Relaxed structures from a DFT study of the reaction Ge-H* + AlMe3 → Ge-AlMe2* + CH4 (ligand exchange on a hydrogen-ended surface) on Ge(100)-(2×1), with one H on each dimer atom

They can include metastable forms and reference structures, such as a clean host or a free molecule. Learned potentials proposed many of the starting structures, and made any amorphous part.

A slab (AlC3Ge56H33), relaxed in r2SCAN+rVV10 with the first 32 atoms held:
93
Lattice="11.3135 0 0 0 11.3135 0 0 0 27.5" pbc="T T F"
H 3.677 0.849 6.007
H 9.331 0.846 6
H 4.808 1.98 6.007
H 10.467 1.982 6
H 0.846 3.674 6
H 6.505 3.677 6.007
H 1.982 4.811 6
H 7.637 4.808 6.007
H 3.674 6.503 6
H 9.334 6.505 6.007
H 4.811 7.639 6
H 10.465 7.637 6.007
H 0.849 9.334 6.007
H 6.503 9.331 6
H 1.98 10.465 6.007
H 7.639 10.467 6
Ge 2.828 0 6.937
Ge 8.485 0 6.937
Ge 0 2.828 6.937
Ge 5.657 2.828 6.937
Ge 2.828 5.657 6.937
Ge 8.485 5.657 6.937
Ge 0 8.485 6.937
Ge 5.657 8.485 6.937
Ge 1.414 1.414 8.352
Ge 7.071 1.414 8.352
Ge 4.243 4.243 8.352
Ge 9.899 4.243 8.352
Ge 1.414 7.071 8.352
Ge 7.071 7.071 8.352
Ge 4.243 9.899 8.352
Ge 9.899 9.899 8.352
Ge 11.29 0.021 9.757
Ge 2.807 2.849 9.757
Ge 8.507 2.806 9.757
Ge 0.022 5.635 9.76
Ge 5.635 5.68 9.757
Ge 2.851 8.464 9.757
Ge 8.463 8.507 9.759
Ge 5.68 11.29 9.759
Ge 4.244 1.413 11.083
Ge 7.07 4.243 11.082
Ge 9.898 7.072 11.087
Ge 1.414 9.9 11.082
Ge 9.895 1.409 11.252
Ge 1.415 4.241 11.252
Ge 4.247 7.076 11.252
Ge 7.073 9.897 11.258
Ge 5.659 2.827 12.442
Ge 8.482 5.657 12.448
Ge 0.001 8.488 12.448
Ge 2.829 11.312 12.443
Ge 8.478 0.002 12.722
Ge 11.312 2.821 12.704
Ge 2.836 5.659 12.704
Ge 5.655 8.492 12.722
Ge 1.494 1.33 13.993
Ge 6.98 1.498 14.011
Ge 4.326 4.163 13.993
Ge 9.814 4.309 13.991
Ge 7.135 6.975 14.014
Ge 1.349 7.157 13.992
Ge 9.995 9.836 14.014
Ge 4.158 9.99 14.011
Ge 3.346 2.311 15.247
Ge 10.818 6.152 15.24
Ge 9.056 7.915 15.203
Ge 5.106 0.551 15.266
Ge 7.96 3.351 15.267
Ge 6.189 5.105 15.271
Ge 2.306 9.011 15.268
Ge 0.552 10.782 15.272
H 5.72 8.784 16.357
H 8.2 11.252 16.36
H 5.454 0.203 16.716
H 2.964 2.693 16.687
H 8.346 2.982 16.706
H 5.804 5.465 16.713
H 11.168 5.801 16.695
H 8.765 8.206 16.719
H 2.675 8.624 16.708
H 0.191 11.166 16.714
C 5.898 8.673 17.433
C 8.299 11.075 17.437
H 5.721 7.624 17.685
H 9.344 11.257 17.702
H 7.708 0.544 17.927
H 5.114 9.256 17.93
Al 7.684 9.288 17.984
H 8.394 7.321 19.513
C 8.568 8.4 19.494
H 9.649 8.563 19.507
H 8.182 8.797 20.441

A slab (AlC3Ge56H33), relaxed in r2SCAN+rVV10 with the first 32 atoms held:
93
Lattice="11.3135 0 0 0 11.3135 0 0 0 27.5" pbc="T T F"
H 3.677 0.849 6.007
H 9.331 0.846 6
H 4.808 1.98 6.007
H 10.467 1.982 6
H 0.846 3.674 6
H 6.505 3.677 6.007
H 1.982 4.811 6
H 7.637 4.808 6.007
H 3.674 6.503 6
H 9.334 6.505 6.007
H 4.811 7.639 6
H 10.465 7.637 6.007
H 0.849 9.334 6.007
H 6.503 9.331 6
H 1.98 10.465 6.007
H 7.639 10.467 6
Ge 2.828 0 6.937
Ge 8.485 0 6.937
Ge 0 2.828 6.937
Ge 5.657 2.828 6.937
Ge 2.828 5.657 6.937
Ge 8.485 5.657 6.937
Ge 0 8.485 6.937
Ge 5.657 8.485 6.937
Ge 1.414 1.414 8.352
Ge 7.071 1.414 8.352
Ge 4.243 4.243 8.352
Ge 9.899 4.243 8.352
Ge 1.414 7.071 8.352
Ge 7.071 7.071 8.352
Ge 4.243 9.899 8.352
Ge 9.899 9.899 8.352
Ge 11.29 0.022 9.759
Ge 8.508 2.804 9.755
Ge 2.807 2.851 9.759
Ge 0.023 5.636 9.759
Ge 5.634 5.678 9.758
Ge 2.847 8.463 9.757
Ge 8.464 8.508 9.758
Ge 5.681 11.293 9.757
Ge 4.247 1.416 11.082
Ge 7.068 4.235 11.079
Ge 9.901 7.073 11.085
Ge 1.413 9.899 11.085
Ge 9.898 1.414 11.255
Ge 1.414 4.244 11.255
Ge 4.237 7.07 11.251
Ge 7.075 9.903 11.253
Ge 2.833 0.001 12.437
Ge 8.489 5.645 12.434
Ge 5.659 2.826 12.451
Ge -0.001 8.487 12.455
Ge 8.481 0.008 12.722
Ge 0 2.828 12.712
Ge 2.827 5.657 12.718
Ge 5.65 8.492 12.7
Ge 1.504 1.333 13.991
Ge 6.987 1.501 14.021
Ge 4.326 4.16 14.005
Ge 9.812 4.319 14.005
Ge 7.133 6.974 13.969
Ge 1.335 7.157 14.012
Ge 9.995 9.842 14.016
Ge 4.163 9.985 13.997
Ge 9.018 7.931 15.19
Ge 5.122 0.529 15.269
Ge 3.359 2.295 15.26
Ge 7.953 3.364 15.278
Ge 6.188 5.127 15.264
Ge 10.789 6.174 15.267
Ge 2.309 9.019 15.265
Ge 0.557 10.794 15.27
H 8.477 11.197 16.439
H 8.517 8.244 16.643
H 5.479 0.14 16.711
H 2.975 2.669 16.702
H 8.329 3.001 16.721
H 5.813 5.532 16.698
H 11.128 5.823 16.723
H 2.691 8.646 16.706
H 0.21 11.196 16.707
C 8.614 11.189 17.528
H 0.04 8.731 17.585
H 9.447 0.553 17.736
H 7.711 0.323 17.954
Al 8.921 9.374 18.239
C 10.756 8.722 18.503
H 6.466 8.69 18.69
H 10.781 7.699 18.89
H 7.55 7.398 19.215
C 7.433 8.483 19.159
H 11.3 9.349 19.217
H 7.362 8.845 20.192

A slab (AlC3Ge56H33), relaxed in r2SCAN+rVV10 with the first 32 atoms held:
93
Lattice="11.3135 0 0 0 11.3135 0 0 0 27.5" pbc="T T F"
H 3.677 0.849 6.007
H 9.331 0.846 6
H 4.808 1.98 6.007
H 10.467 1.982 6
H 0.846 3.674 6
H 6.505 3.677 6.007
H 1.982 4.811 6
H 7.637 4.808 6.007
H 3.674 6.503 6
H 9.334 6.505 6.007
H 4.811 7.639 6
H 10.465 7.637 6.007
H 0.849 9.334 6.007
H 6.503 9.331 6
H 1.98 10.465 6.007
H 7.639 10.467 6
Ge 2.828 0 6.937
Ge 8.485 0 6.937
Ge 0 2.828 6.937
Ge 5.657 2.828 6.937
Ge 2.828 5.657 6.937
Ge 8.485 5.657 6.937
Ge 0 8.485 6.937
Ge 5.657 8.485 6.937
Ge 1.414 1.414 8.352
Ge 7.071 1.414 8.352
Ge 4.243 4.243 8.352
Ge 9.899 4.243 8.352
Ge 1.414 7.071 8.352
Ge 7.071 7.071 8.352
Ge 4.243 9.899 8.352
Ge 9.899 9.899 8.352
Ge 11.291 0.023 9.758
Ge 8.508 2.806 9.757
Ge 2.806 2.851 9.759
Ge 0.021 5.635 9.759
Ge 5.635 5.679 9.758
Ge 2.85 8.463 9.757
Ge 8.463 8.507 9.759
Ge 5.679 11.291 9.757
Ge 4.243 1.412 11.082
Ge 7.07 4.239 11.082
Ge 9.898 7.071 11.087
Ge 1.417 9.901 11.081
Ge 9.899 1.415 11.254
Ge 1.411 4.243 11.256
Ge 4.242 7.071 11.253
Ge 7.071 9.9 11.255
Ge 5.657 2.824 12.444
Ge 8.485 5.65 12.446
Ge 0.004 8.488 12.443
Ge 2.831 11.312 12.445
Ge 8.48 0.006 12.715
Ge 11.312 2.827 12.718
Ge 2.828 5.657 12.712
Ge 5.65 8.489 12.714
Ge 1.499 1.329 14.001
Ge 6.985 1.5 14.01
Ge 4.321 4.154 13.996
Ge 9.81 4.318 14.012
Ge 7.133 6.973 13.996
Ge 1.337 7.16 14.002
Ge 9.993 9.835 13.997
Ge 4.157 9.983 14.009
Ge 9.032 7.934 15.203
Ge 5.126 0.529 15.27
Ge 3.358 2.295 15.263
Ge 7.947 3.359 15.281
Ge 6.172 5.118 15.267
Ge 10.803 6.172 15.263
Ge 2.298 9.017 15.276
Ge 0.538 10.788 15.273
H 8.581 8.387 16.631
H 5.502 0.15 16.712
H 2.976 2.681 16.701
H 8.324 2.976 16.72
H 5.76 5.51 16.693
H 11.186 5.814 16.704
H 2.679 8.636 16.714
H 0.154 11.19 16.703
H 7.769 5.696 17.958
H 0.105 8.164 17.999
H 9.464 5.415 18.361
H 6.44 8.785 18.461
H 10.788 9.722 18.538
C 8.585 6.014 18.613
Al 8.891 7.955 18.561
H 7.536 10.166 18.553
C 10.725 8.643 18.699
C 7.367 9.148 18.914
H 8.285 5.72 19.626
H 11.129 8.449 19.699
H 7.18 9.223 19.991

A slab (AlC3Ge56H33), relaxed in r2SCAN+rVV10 with the first 32 atoms held:
93
Lattice="11.3135 0 0 0 11.3135 0 0 0 27.5" pbc="T T F"
H 3.677 0.848 6.007
H 9.331 0.846 6
H 4.808 1.98 6.007
H 10.467 1.982 6
H 0.846 3.674 6
H 6.505 3.677 6.007
H 1.982 4.811 6
H 7.637 4.808 6.007
H 3.674 6.503 6
H 9.334 6.505 6.007
H 4.811 7.639 6
H 10.465 7.637 6.007
H 0.848 9.334 6.007
H 6.503 9.331 6
H 1.98 10.465 6.007
H 7.639 10.467 6
Ge 2.828 0 6.937
Ge 8.485 0 6.937
Ge 0 2.828 6.937
Ge 5.657 2.828 6.937
Ge 2.828 5.657 6.937
Ge 8.485 5.657 6.937
Ge 0 8.485 6.937
Ge 5.657 8.485 6.937
Ge 1.414 1.414 8.352
Ge 7.071 1.414 8.352
Ge 4.243 4.243 8.352
Ge 9.899 4.243 8.352
Ge 1.414 7.071 8.352
Ge 7.071 7.071 8.352
Ge 4.243 9.899 8.352
Ge 9.899 9.899 8.352
Ge 11.29 0.021 9.756
Ge 2.807 2.85 9.756
Ge 8.507 2.806 9.757
Ge 0.022 5.635 9.759
Ge 5.635 5.681 9.757
Ge 2.851 8.464 9.757
Ge 8.463 8.507 9.759
Ge 5.68 11.29 9.759
Ge 4.243 1.413 11.081
Ge 7.07 4.243 11.08
Ge 9.898 7.072 11.086
Ge 1.414 9.901 11.08
Ge 9.895 1.41 11.251
Ge 1.415 4.242 11.252
Ge 4.247 7.076 11.252
Ge 7.072 9.898 11.257
Ge 5.659 2.827 12.44
Ge 8.483 5.656 12.446
Ge 0.002 8.488 12.445
Ge 2.829 11.312 12.441
Ge 8.478 0.003 12.72
Ge 11.312 2.821 12.703
Ge 2.836 5.659 12.703
Ge 5.654 8.492 12.721
Ge 1.494 1.33 13.991
Ge 6.98 1.499 14.009
Ge 4.327 4.163 13.991
Ge 9.814 4.31 13.99
Ge 7.135 6.975 14.01
Ge 1.348 7.157 13.991
Ge 9.995 9.836 14.008
Ge 4.157 9.99 14.009
Ge 3.346 2.311 15.245
Ge 10.817 6.154 15.239
Ge 9.055 7.917 15.198
Ge 5.106 0.551 15.263
Ge 7.96 3.351 15.266
Ge 6.188 5.106 15.269
Ge 2.305 9.012 15.267
Ge 0.55 10.783 15.269
H 5.728 8.766 16.356
H 8.219 11.243 16.362
H 5.455 0.202 16.712
H 2.964 2.693 16.685
H 8.346 2.982 16.705
H 5.802 5.466 16.71
H 11.164 5.807 16.695
H 8.763 8.215 16.711
H 2.675 8.626 16.706
H 0.188 11.167 16.71
C 5.898 8.673 17.435
C 8.296 11.076 17.443
H 5.713 7.63 17.705
H 9.333 11.268 17.73
H 7.685 0.541 17.914
H 5.116 9.27 17.917
Al 7.686 9.285 17.985
H 8.435 7.304 19.474
C 8.573 8.389 19.488
H 9.648 8.587 19.526
H 8.155 8.745 20.437

A slab (AlC2Ge56H29), relaxed in r2SCAN+rVV10 with the first 32 atoms held:
88
Lattice="11.3135 0 0 0 11.3135 0 0 0 27.5" pbc="T T F"
H 3.677 0.849 6.007
H 9.331 0.846 6
H 4.808 1.98 6.007
H 10.467 1.982 6
H 0.846 3.674 6
H 6.505 3.677 6.007
H 1.982 4.811 6
H 7.637 4.808 6.007
H 3.674 6.503 6
H 9.334 6.505 6.007
H 4.811 7.639 6
H 10.465 7.637 6.007
H 0.849 9.334 6.007
H 6.503 9.331 6
H 1.98 10.465 6.007
H 7.639 10.467 6
Ge 2.828 0 6.937
Ge 8.485 0 6.937
Ge 0 2.828 6.937
Ge 5.657 2.828 6.937
Ge 2.828 5.657 6.937
Ge 8.485 5.657 6.937
Ge 0 8.485 6.937
Ge 5.657 8.485 6.937
Ge 1.414 1.414 8.352
Ge 7.071 1.414 8.352
Ge 4.243 4.243 8.352
Ge 9.899 4.243 8.352
Ge 1.414 7.071 8.352
Ge 7.071 7.071 8.352
Ge 4.243 9.899 8.352
Ge 9.899 9.899 8.352
Ge 11.292 0.024 9.761
Ge 8.508 2.806 9.758
Ge 2.806 2.851 9.759
Ge 0.022 5.635 9.755
Ge 5.633 5.678 9.761
Ge 2.852 8.462 9.757
Ge 8.463 8.508 9.757
Ge 5.68 11.29 9.756
Ge 4.244 1.412 11.081
Ge 7.071 4.24 11.084
Ge 9.901 7.07 11.079
Ge 1.417 9.899 11.083
Ge 9.9 1.42 11.259
Ge 1.412 4.245 11.253
Ge 4.237 7.069 11.259
Ge 7.07 9.901 11.253
Ge 2.831 0 12.444
Ge 5.657 2.824 12.445
Ge 8.487 5.657 12.44
Ge 0.001 8.483 12.439
Ge 0.001 2.84 12.722
Ge 2.816 5.655 12.722
Ge 5.661 8.479 12.711
Ge 8.492 11.309 12.711
Ge 1.497 1.33 14.002
Ge 6.996 1.494 14.001
Ge 4.326 4.158 14.001
Ge 9.812 4.344 14.015
Ge 7.181 7.004 13.994
Ge 1.313 7.158 14.015
Ge 9.967 9.788 13.992
Ge 4.162 9.974 13.999
Ge 6.19 5.139 15.243
Ge 0.518 10.778 15.242
Ge 5.13 0.524 15.256
Ge 3.363 2.293 15.264
Ge 7.947 3.367 15.258
Ge 10.743 6.227 15.29
Ge 2.291 9.023 15.258
Ge 8.964 8.009 15.366
H 5.516 0.134 16.7
H 2.991 2.665 16.71
H 8.32 2.991 16.704
H 5.803 5.492 16.69
H 11.146 5.824 16.722
H 2.669 8.65 16.703
H 0.165 11.163 16.69
H 8.697 0.2 17.013
H 5.491 8.186 17.227
Al 7.864 9.113 17.292
C 8.567 10.837 17.865
C 6.243 8.31 18.014
H 9.555 10.737 18.324
H 6.425 7.311 18.418
H 7.907 0.015 18.584
H 5.798 8.922 18.802

A slab (AlC2Ge56H29), relaxed in r2SCAN+rVV10 with the first 32 atoms held:
88
Lattice="11.3135 0 0 0 11.3135 0 0 0 27.5" pbc="T T F"
H 3.677 0.849 6.007
H 9.331 0.846 6
H 4.808 1.98 6.007
H 10.467 1.982 6
H 0.846 3.674 6
H 6.505 3.677 6.007
H 1.982 4.811 6
H 7.637 4.808 6.007
H 3.674 6.503 6
H 9.334 6.505 6.007
H 4.811 7.639 6
H 10.465 7.637 6.007
H 0.849 9.334 6.007
H 6.503 9.331 6
H 1.98 10.465 6.007
H 7.639 10.467 6
Ge 2.828 0 6.937
Ge 8.485 0 6.937
Ge 0 2.828 6.937
Ge 5.657 2.828 6.937
Ge 2.828 5.657 6.937
Ge 8.485 5.657 6.937
Ge 0 8.485 6.937
Ge 5.657 8.485 6.937
Ge 1.414 1.414 8.352
Ge 7.071 1.414 8.352
Ge 4.243 4.243 8.352
Ge 9.899 4.243 8.352
Ge 1.414 7.071 8.352
Ge 7.071 7.071 8.352
Ge 4.243 9.899 8.352
Ge 9.899 9.899 8.352
Ge 11.291 0.024 9.759
Ge 8.507 2.806 9.758
Ge 2.805 2.852 9.758
Ge 0.021 5.635 9.755
Ge 5.634 5.678 9.76
Ge 2.853 8.462 9.757
Ge 8.462 8.508 9.758
Ge 5.679 11.291 9.756
Ge 4.244 1.415 11.082
Ge 7.071 4.241 11.084
Ge 9.9 7.07 11.079
Ge 1.416 9.899 11.079
Ge 9.898 1.417 11.257
Ge 1.411 4.244 11.253
Ge 4.24 7.07 11.257
Ge 7.07 9.902 11.253
Ge 2.827 0.002 12.441
Ge 5.657 2.826 12.447
Ge 8.487 5.657 12.442
Ge 0.002 8.484 12.436
Ge 11.311 2.836 12.717
Ge 2.819 5.657 12.718
Ge 5.662 8.482 12.712
Ge 8.488 11.31 12.714
Ge 1.494 1.332 14
Ge 6.991 1.496 14.006
Ge 4.325 4.162 14
Ge 9.81 4.335 14.01
Ge 7.18 7.004 14
Ge 1.316 7.155 14.008
Ge 9.968 9.789 13.989
Ge 4.158 9.978 13.994
Ge 6.187 5.141 15.248
Ge 0.516 10.778 15.241
Ge 5.12 0.529 15.255
Ge 3.357 2.298 15.259
Ge 7.945 3.367 15.264
Ge 10.751 6.213 15.276
Ge 2.29 9.021 15.253
Ge 8.985 7.999 15.355
H 5.484 0.141 16.702
H 2.985 2.669 16.706
H 8.32 2.993 16.71
H 5.8 5.505 16.694
H 11.156 5.812 16.708
H 2.671 8.649 16.699
H 0.156 11.153 16.691
H 8.472 0.094 16.817
Al 8.069 8.943 17.445
C 8.405 10.84 17.75
H 5.929 7.879 18.26
H 9.363 10.979 18.264
H 7.633 11.299 18.373
C 6.964 7.857 18.622
H 7.258 6.806 18.654
H 6.949 8.245 19.644

A slab (AlC2Ge56H29), relaxed in r2SCAN+rVV10 with the first 32 atoms held:
88
Lattice="11.3135 0 0 0 11.3135 0 0 0 27.5" pbc="T T F"
H 3.677 0.849 6.007
H 9.331 0.846 6
H 4.808 1.98 6.007
H 10.467 1.982 6
H 0.846 3.674 6
H 6.505 3.677 6.007
H 1.982 4.811 6
H 7.637 4.808 6.007
H 3.674 6.503 6
H 9.334 6.505 6.007
H 4.811 7.639 6
H 10.465 7.637 6.007
H 0.849 9.334 6.007
H 6.503 9.331 6
H 1.98 10.465 6.007
H 7.639 10.467 6
Ge 2.828 0 6.937
Ge 8.485 0 6.937
Ge 0 2.828 6.937
Ge 5.657 2.828 6.937
Ge 2.828 5.657 6.937
Ge 8.485 5.657 6.937
Ge 0 8.485 6.937
Ge 5.657 8.485 6.937
Ge 1.414 1.414 8.352
Ge 7.071 1.414 8.352
Ge 4.243 4.243 8.352
Ge 9.899 4.243 8.352
Ge 1.414 7.071 8.352
Ge 7.071 7.071 8.352
Ge 4.243 9.899 8.352
Ge 9.899 9.899 8.352
Ge 11.291 0.022 9.757
Ge 8.507 2.805 9.759
Ge 2.806 2.85 9.758
Ge 0.022 5.635 9.756
Ge 5.635 5.679 9.757
Ge 2.852 8.463 9.758
Ge 8.462 8.508 9.758
Ge 5.678 11.292 9.758
Ge 4.242 1.415 11.085
Ge 7.071 4.244 11.084
Ge 9.9 7.07 11.081
Ge 1.414 9.9 11.082
Ge 9.895 1.408 11.254
Ge 1.414 4.243 11.251
Ge 4.249 7.074 11.254
Ge 7.069 9.901 11.255
Ge 2.825 0 12.446
Ge 5.657 2.83 12.445
Ge 8.487 5.659 12.444
Ge 0.001 8.482 12.441
Ge 11.309 2.826 12.705
Ge 2.831 5.661 12.705
Ge 5.663 8.487 12.722
Ge 8.484 11.306 12.721
Ge 1.487 1.332 13.999
Ge 6.985 1.497 14.006
Ge 4.325 4.169 13.998
Ge 9.819 4.325 13.994
Ge 7.182 7.005 14.011
Ge 1.333 7.15 13.994
Ge 9.966 9.784 14.005
Ge 4.158 9.985 14.006
Ge 3.345 2.311 15.249
Ge 10.776 6.194 15.243
Ge 0.518 10.774 15.248
Ge 5.106 0.55 15.256
Ge 7.955 3.364 15.255
Ge 6.194 5.137 15.25
Ge 2.292 9.015 15.256
Ge 9.006 7.964 15.363
H 5.454 0.201 16.71
H 2.971 2.686 16.695
H 8.333 2.99 16.701
H 5.824 5.511 16.701
H 11.193 5.777 16.667
H 2.665 8.638 16.702
H 0.139 11.142 16.699
Al 8.628 8.478 17.752
H 6.295 9.513 17.857
H 7.512 10.765 17.851
C 7.276 9.779 18.262
H 10.817 7.646 18.784
H 9.562 6.448 18.973
C 9.756 7.525 19.021
H 7.178 9.883 19.345
H 9.598 7.847 20.052

A slab (AlC2Ge56H29), relaxed in r2SCAN+rVV10 with the first 32 atoms held:
88
Lattice="11.3135 0 0 0 11.3135 0 0 0 27.5" pbc="T T F"
H 3.677 0.848 6.007
H 9.331 0.846 6
H 4.808 1.98 6.007
H 10.467 1.982 6
H 0.846 3.674 6
H 6.505 3.677 6.007
H 1.982 4.811 6
H 7.637 4.808 6.007
H 3.674 6.503 6
H 9.334 6.505 6.007
H 4.811 7.639 6
H 10.465 7.637 6.007
H 0.848 9.334 6.007
H 6.503 9.331 6
H 1.98 10.465 6.007
H 7.639 10.467 6
Ge 2.828 0 6.937
Ge 8.485 0 6.937
Ge 0 2.828 6.937
Ge 5.657 2.828 6.937
Ge 2.828 5.657 6.937
Ge 8.485 5.657 6.937
Ge 0 8.485 6.937
Ge 5.657 8.485 6.937
Ge 1.414 1.414 8.352
Ge 7.071 1.414 8.352
Ge 4.243 4.243 8.352
Ge 9.899 4.243 8.352
Ge 1.414 7.071 8.352
Ge 7.071 7.071 8.352
Ge 4.243 9.899 8.352
Ge 9.899 9.899 8.352
Ge 11.292 0.023 9.759
Ge 8.508 2.804 9.757
Ge 2.806 2.851 9.758
Ge 0.023 5.635 9.756
Ge 5.634 5.679 9.759
Ge 2.851 8.463 9.758
Ge 8.462 8.508 9.758
Ge 5.679 11.292 9.757
Ge 4.242 1.414 11.082
Ge 7.071 4.241 11.079
Ge 9.901 7.07 11.08
Ge 1.416 9.9 11.084
Ge 9.899 1.414 11.257
Ge 1.413 4.244 11.253
Ge 4.241 7.073 11.255
Ge 7.069 9.901 11.253
Ge 2.83 0 12.446
Ge 5.655 2.83 12.441
Ge 8.487 5.655 12.436
Ge 0.001 8.483 12.442
Ge -0.001 2.834 12.715
Ge 2.824 5.659 12.714
Ge 5.66 8.483 12.714
Ge 8.487 11.309 12.715
Ge 1.494 1.332 14
Ge 6.99 1.5 13.996
Ge 4.325 4.164 13.999
Ge 9.817 4.337 14.003
Ge 7.18 7.003 13.988
Ge 1.326 7.158 14.006
Ge 9.968 9.791 14.003
Ge 4.162 9.981 14.006
Ge 6.193 5.143 15.241
Ge 0.52 10.781 15.25
Ge 5.125 0.539 15.255
Ge 3.357 2.302 15.257
Ge 7.95 3.369 15.252
Ge 10.761 6.215 15.266
Ge 8.976 7.978 15.349
Ge 2.293 9.021 15.262
H 5.508 0.175 16.702
H 2.984 2.676 16.703
H 8.324 2.989 16.697
H 5.819 5.51 16.69
H 11.163 5.808 16.698
H 2.669 8.645 16.707
H 0.154 11.166 16.696
H 5.659 8.669 16.926
Al 8.159 8.715 17.558
C 6.235 8.623 17.854
H 5.981 7.67 18.332
H 5.879 9.417 18.516
H 9.853 10.324 18.549
C 9.443 9.361 18.872
H 10.297 8.686 18.97
H 9.004 9.506 19.861

A slab (AlC2Ge56H29), relaxed in r2SCAN+rVV10 with the first 32 atoms held:
88
Lattice="11.3135 0 0 0 11.3135 0 0 0 27.5" pbc="T T F"
H 3.677 0.849 6.007
H 9.331 0.846 6
H 4.808 1.98 6.007
H 10.467 1.982 6
H 0.846 3.674 6
H 6.505 3.677 6.007
H 1.982 4.811 6
H 7.637 4.808 6.007
H 3.674 6.503 6
H 9.334 6.505 6.007
H 4.811 7.639 6
H 10.465 7.637 6.007
H 0.849 9.334 6.007
H 6.503 9.331 6
H 1.98 10.465 6.007
H 7.639 10.467 6
Ge 2.828 0 6.937
Ge 8.485 0 6.937
Ge 0 2.828 6.937
Ge 5.657 2.828 6.937
Ge 2.828 5.657 6.937
Ge 8.485 5.657 6.937
Ge 0 8.485 6.937
Ge 5.657 8.485 6.937
Ge 1.414 1.414 8.352
Ge 7.071 1.414 8.352
Ge 4.243 4.243 8.352
Ge 9.899 4.243 8.352
Ge 1.414 7.071 8.352
Ge 7.071 7.071 8.352
Ge 4.243 9.899 8.352
Ge 9.899 9.899 8.352
Ge 11.292 0.022 9.759
Ge 8.508 2.803 9.757
Ge 2.806 2.851 9.758
Ge 0.022 5.635 9.756
Ge 5.634 5.679 9.758
Ge 2.85 8.463 9.758
Ge 8.462 8.508 9.758
Ge 5.679 11.292 9.757
Ge 4.242 1.414 11.083
Ge 7.071 4.24 11.079
Ge 9.901 7.07 11.08
Ge 1.416 9.9 11.085
Ge 9.9 1.413 11.257
Ge 1.413 4.244 11.253
Ge 4.242 7.073 11.255
Ge 7.068 9.901 11.253
Ge 2.83 -0.001 12.448
Ge 5.655 2.831 12.442
Ge 8.487 5.654 12.436
Ge 0.001 8.482 12.444
Ge 11.312 2.833 12.715
Ge 2.824 5.659 12.714
Ge 5.659 8.484 12.714
Ge 8.486 11.309 12.716
Ge 1.495 1.332 14.001
Ge 6.99 1.5 13.998
Ge 4.324 4.164 14.001
Ge 9.817 4.336 14.004
Ge 7.179 7.003 13.987
Ge 1.327 7.157 14.007
Ge 9.969 9.792 14.003
Ge 4.162 9.98 14.008
Ge 6.192 5.145 15.242
Ge 5.125 0.539 15.257
Ge 3.357 2.302 15.259
Ge 7.949 3.369 15.253
Ge 10.762 6.214 15.264
Ge 8.977 7.978 15.345
Ge 2.293 9.02 15.265
Ge 0.52 10.78 15.251
H 5.507 0.176 16.705
H 2.984 2.675 16.705
H 8.32 2.992 16.7
H 5.822 5.516 16.691
H 11.162 5.808 16.697
H 2.667 8.645 16.711
H 0.149 11.166 16.696
H 5.696 8.676 16.981
Al 8.205 8.617 17.6
C 6.28 8.654 17.904
H 5.977 7.754 18.452
H 5.981 9.511 18.515
H 10.378 9.548 18.598
C 9.529 8.976 18.98
H 9.94 8.031 19.351
H 9.115 9.51 19.838
